Relaxed structures: Im-3m Nb(110) on Ia-3 In2O3(110)

9 cells of Nb(110) on 1 of In2O3(110), with [1-11] along [1-1-1]; the film is strained by +2.7% and +2.7% in the plane and −4.0% along its normal. The learned potential PET-MAD placed the film on the substrate, for up to three pairs of terminations. DFT then relaxed up to 6 Å on each side of the interface, with the rest of the substrate held and the rest of the film rigid, and the same atoms of each slab alone.

The interface (In48Nb45O72), relaxed in r2SCAN+rVV10:
165
Lattice="8.7904 0 0 -2.9301 8.2877 0 0 0 44.8" pbc="T T F"
O 5.238 4.043 6.726
O 7.971 2.082 6.784
O 3.271 1.745 6.956
In 1.256 2.319 7.024
O 2.665 6.654 6.955
In -1.455 4.167 7.146
In 1.458 8.286 7.138
O 0.714 4.318 7.237
In 4.649 6.015 7.315
O -2.014 6.248 7.258
In 4.574 2.972 8.467
O 5.415 0.959 8.711
O 0.979 1.196 8.747
In 1.666 5.467 8.727
O 0.418 7.234 8.652
In 7.533 1.316 8.801
O 6.699 3.355 9.032
O 3.728 4.884 8.957
In -1.678 7.342 9.048
O 4.901 7.501 8.95
O 0.862 4.142 10.247
O 3.621 2.295 10.307
In 4.191 0.141 10.384
In 1.471 2.06 10.645
O 6.532 5.861 10.551
In 4.378 6.213 10.611
O 2.234 6.554 10.646
O 8.112 1.843 10.879
In -1.255 3.996 10.86
O -0.832 8.263 10.932
O 5.007 0.755 12.233
In 1.661 5.041 12.152
O 5.007 7.531 12.229
O 3.887 4.938 12.293
In 4.199 2.83 12.393
In -1.662 6.974 12.393
O 6.29 3.239 12.492
In 7.129 1.175 12.633
O 1.973 2.9 12.552
O -0.429 5.159 12.556
O 1.973 6.181 13.927
In 4.199 6.355 13.946
O -0.69 8.175 13.864
O -0.429 2.224 14.123
In 4.395 0 14.187
In -1.465 4.144 14.187
O 6.29 6.064 14.251
In 1.661 1.933 14.428
O 3.887 2.107 14.446
O 6.55 0.113 14.51
In -1.269 7.113 15.741
O 6.29 3.129 15.818
O 3.887 5.387 15.822
O -0.429 5.049 15.882
In 7.522 1.314 15.981
In 1.661 5.458 15.981
O 0.853 0.757 16.145
O 1.973 3.35 16.081
O 0.853 7.533 16.141
In 4.199 3.247 16.222
In 7.129 4.283 17.535
O -2.24 6.439 17.516
O 3.783 8.286 17.452
O 3.62 1.735 17.712
In 1.465 2.072 17.776
O -0.69 2.408 17.839
In 4.395 6.216 17.776
O 2.24 5.992 18.035
In 1.661 8.149 18.016
O 5.007 4.146 18.099
In 7.522 0.897 19.329
O 2.077 3.387 19.407
O -0.853 4.899 19.41
O 0.957 0.794 19.47
In 4.199 2.83 19.57
In -1.662 6.974 19.57
O 5.431 1.015 19.733
O 4.903 7.044 19.73
O 0.429 7.383 19.67
In 1.269 5.319 19.811
O 5.17 4.031 21.041
O 7.833 2.037 21.105
In 1.269 2.211 21.124
O 2.501 6.368 21.301
In 4.395 0 21.364
O 3.36 1.92 21.428
In -1.465 4.144 21.364
In 4.592 6.077 21.605
O -1.973 6.25 21.624
O 0.69 4.257 21.688
In 4.581 2.989 22.901
O 0.945 1.285 23.019
O 0.425 7.283 22.964
O 5.422 0.943 23.053
In 7.526 1.294 23.147
In 1.642 5.462 23.154
O 6.716 3.362 23.34
O 3.744 4.899 23.328
O 4.94 7.466 23.259
In -1.652 7.391 23.374
In 4.152 0.203 24.61
O 3.596 2.311 24.779
O 0.834 4.166 24.838
O -1.9 5.874 24.937
In 1.425 2.107 24.969
In 4.468 6.183 24.982
O 2.22 6.686 24.961
O 2.1 0.11 25.206
O 8.075 1.752 25.281
In 7.426 3.849 25.282
In 4.335 3.587 26.453
In 1.204 5.54 26.464
In -1.282 6.997 26.719
In 7.805 0.097 26.79
O -1.329 3.928 27.445
O 2.896 5.301 27.707
O 1.439 2.893 27.751
O 3.421 0.225 27.877
O 6.12 1.883 28.214
O 5.478 5.664 28.152
Nb 1.707 1.128 29.012
Nb -0.075 3.745 28.958
Nb 5.827 3.822 28.966
Nb 4.561 1.111 29.142
Nb 2.832 3.759 29.12
Nb 0.712 6.653 29.093
Nb 3.874 6.426 29.156
Nb 7.538 1.059 29.424
Nb -2.04 6.668 29.388
Nb 0.88 2.419 31.393
Nb -1.086 5.128 31.431
Nb 1.816 5.18 31.379
Nb 2.793 7.932 31.402
Nb -0.12 7.972 31.421
Nb 3.784 2.437 31.468
Nb 6.721 2.447 31.5
Nb 4.738 5.142 31.461
Nb 5.738 7.95 31.505
Nb 1.832 1.023 33.639
Nb 4.763 1.023 33.639
Nb 7.693 1.023 33.639
Nb -0.121 3.785 33.639
Nb 2.809 3.785 33.639
Nb 5.739 3.785 33.639
Nb -2.074 6.548 33.639
Nb 0.856 6.548 33.639
Nb 3.786 6.548 33.639
Nb 0.859 2.405 35.908
Nb 3.789 2.405 35.908
Nb 6.719 2.405 35.908
Nb -1.095 5.168 35.908
Nb 1.835 5.168 35.908
Nb 4.765 5.168 35.908
Nb -0.118 7.93 35.908
Nb 2.812 7.93 35.908
Nb 5.742 7.93 35.908
Nb 1.838 1.024 38.052
Nb 4.769 1.024 38.052
Nb 7.699 1.024 38.052
Nb -0.115 3.787 38.052
Nb 2.815 3.787 38.052
Nb 5.745 3.787 38.052
Nb -2.068 6.549 38.052
Nb 0.862 6.549 38.052
Nb 3.792 6.549 38.052

The strained slab of Im-3m Nb(110) alone (Nb45), relaxed in r2SCAN+rVV10:
45
Lattice="8.7904 0 0 -2.9301 8.2877 0 0 0 22.4" pbc="T T F"
Nb 1.794 0.976 6.784
Nb 4.724 0.976 6.784
Nb 7.654 0.976 6.784
Nb -0.16 3.739 6.784
Nb 2.77 3.739 6.784
Nb 5.7 3.739 6.784
Nb -2.113 6.502 6.784
Nb 0.817 6.501 6.784
Nb 3.747 6.501 6.784
Nb 0.817 2.358 8.956
Nb 3.747 2.358 8.956
Nb 6.677 2.358 8.956
Nb -1.137 5.121 8.956
Nb 1.794 5.121 8.956
Nb 4.724 5.121 8.956
Nb -0.16 7.884 8.956
Nb 2.77 7.884 8.956
Nb 5.7 7.884 8.956
Nb 1.793 0.977 11.198
Nb 4.723 0.977 11.198
Nb 7.654 0.977 11.198
Nb -0.16 3.74 11.198
Nb 2.77 3.74 11.198
Nb 5.7 3.74 11.198
Nb -2.114 6.502 11.198
Nb 0.817 6.502 11.198
Nb 3.747 6.502 11.198
Nb 0.819 2.36 13.468
Nb 3.75 2.36 13.468
Nb 6.68 2.36 13.468
Nb -1.134 5.122 13.468
Nb 1.796 5.122 13.468
Nb 4.726 5.122 13.468
Nb -0.157 7.885 13.468
Nb 2.773 7.885 13.468
Nb 5.703 7.885 13.468
Nb 1.799 0.979 15.612
Nb 4.729 0.979 15.612
Nb 7.66 0.979 15.612
Nb -0.154 3.741 15.612
Nb 2.776 3.741 15.612
Nb 5.706 3.741 15.612
Nb -2.107 6.504 15.612
Nb 0.823 6.504 15.612
Nb 3.753 6.504 15.612

The interface (In48Nb45O72), relaxed in r2SCAN+rVV10:
165
Lattice="8.7904 0 0 -2.9301 8.2877 0 0 0 44.8" pbc="T T F"
O 0.902 1.306 6.795
O 0.32 7.02 6.787
O 5.418 1.057 6.896
In 4.798 3.086 7.012
O 6.845 3.385 7.042
O 3.664 4.838 6.966
In 7.545 1.299 7.096
In 1.691 5.518 7.061
O 5 7.516 7.085
In -1.684 7.495 7.233
In 4.213 0.156 8.412
O 0.865 4.147 8.376
O 3.604 2.319 8.532
In 1.469 2.082 8.71
O 6.551 5.867 8.664
In 4.423 6.233 8.652
O 2.29 6.598 8.807
In -1.246 4.022 8.96
O 2.134 0.012 9.062
O -0.659 1.901 9.093
In 1.678 5.042 10.297
O 5.002 0.757 10.352
O 3.889 4.952 10.371
O 5.015 7.529 10.356
In -1.663 6.976 10.522
In 4.196 2.835 10.559
O 6.278 3.258 10.624
O 1.969 2.919 10.686
O -0.416 5.165 10.673
In 7.112 1.171 10.783
O 1.973 6.181 12.05
O -0.69 8.175 11.986
In 4.199 6.355 12.069
O -0.429 2.224 12.246
In 4.395 0 12.309
In -1.465 4.144 12.309
O 6.29 6.064 12.373
O 6.55 0.113 12.633
In 1.661 1.933 12.55
O 3.887 2.107 12.569
O 6.29 3.129 13.94
O 3.887 5.387 13.944
In -1.269 7.113 13.863
O -0.429 5.049 14.004
In 7.522 1.314 14.104
In 1.661 5.458 14.104
O 1.973 3.35 14.203
O 0.853 0.757 14.267
In 4.199 3.247 14.344
O 0.853 7.533 14.263
O -2.24 6.439 15.638
O 3.783 8.286 15.575
In 7.129 4.283 15.657
O 3.62 1.735 15.834
In 1.465 2.072 15.898
In 4.395 6.216 15.898
O -0.69 2.408 15.962
In 1.661 8.149 16.139
O 5.007 4.146 16.221
O 2.24 5.992 16.157
In 7.522 0.897 17.452
O 2.077 3.387 17.529
O -0.853 4.899 17.532
O 0.957 0.794 17.593
In 4.199 2.83 17.692
In -1.662 6.974 17.692
O 0.429 7.383 17.792
O 5.431 1.015 17.856
In 1.269 5.319 17.933
O 4.903 7.044 17.852
O 7.833 2.037 19.227
In 1.269 2.211 19.246
O 5.17 4.031 19.163
O 2.501 6.368 19.423
In 4.395 0 19.487
In -1.465 4.144 19.487
O 3.36 1.92 19.55
In 4.592 6.077 19.727
O -1.973 6.25 19.746
O 0.69 4.257 19.81
In 4.592 2.969 21.04
O 0.957 1.243 21.121
O 0.429 7.272 21.117
O 5.431 0.905 21.181
In 7.522 1.314 21.281
In 1.661 5.458 21.281
O 6.713 3.389 21.441
O 3.783 4.901 21.445
O 4.903 7.494 21.381
In -1.661 7.391 21.522
In 4.217 0.137 22.847
O 3.68 2.267 22.84
O 0.88 4.139 22.787
In 1.481 2.072 23.041
O 6.492 5.887 23.021
In 4.359 6.245 23.079
O 2.222 6.576 23.227
O 2.092 0.015 23.31
In -1.267 4.001 23.287
O 8.112 1.826 23.38
In 1.652 5.02 24.695
In 4.246 2.861 24.809
O 3.857 4.956 24.777
In -1.656 7.017 24.765
O 4.997 7.511 24.909
O 4.987 0.749 24.98
O 2.075 2.884 25.01
O 6.312 3.234 24.989
O -0.478 5.193 24.961
In 7.134 1.197 25.181
O 2.172 0.046 26.028
In 4.523 6.089 26.526
In -1.405 4.224 26.672
O 1.526 5.73 26.75
In 1.181 7.996 26.691
In 1.605 1.923 26.801
O -0.512 2.106 26.754
O 6.209 0.92 28.012
O 4.307 3.504 27.954
O -2.282 7.517 28.077
Nb 1.109 5.538 28.692
Nb 7.834 0.079 28.935
Nb -1.915 5.718 29.049
Nb 2.178 0.056 29.113
Nb 5.892 2.718 29.097
Nb 0.032 2.866 29.066
Nb 2.939 2.699 29.227
Nb 4.038 5.295 29.168
Nb 2.054 8.185 29.349
Nb 1.057 1.375 31.341
Nb -0.858 4.188 31.3
Nb 0.098 6.875 31.349
Nb 3.992 1.375 31.428
Nb 6.965 1.415 31.38
Nb 2.018 4.149 31.35
Nb 5.038 4.156 31.377
Nb 3.059 6.844 31.395
Nb 5.95 6.923 31.378
Nb 0.12 2.757 33.576
Nb 3.05 2.757 33.576
Nb 5.98 2.757 33.576
Nb -1.833 5.519 33.576
Nb 1.097 5.519 33.576
Nb 4.027 5.519 33.576
Nb -0.857 8.282 33.576
Nb 2.073 8.282 33.576
Nb 5.004 8.282 33.576
Nb 1.1 1.377 35.846
Nb 4.03 1.377 35.846
Nb 6.96 1.377 35.846
Nb -0.854 4.139 35.846
Nb 2.076 4.139 35.846
Nb 5.006 4.139 35.846
Nb 0.123 6.902 35.846
Nb 3.053 6.902 35.846
Nb 5.983 6.902 35.846
Nb 0.126 2.758 37.989
Nb 3.056 2.758 37.989
Nb 5.986 2.758 37.989
Nb -1.827 5.521 37.989
Nb 1.103 5.521 37.989
Nb 4.033 5.521 37.989
Nb -0.851 8.283 37.989
Nb 2.079 8.283 37.989
Nb 5.01 8.283 37.989
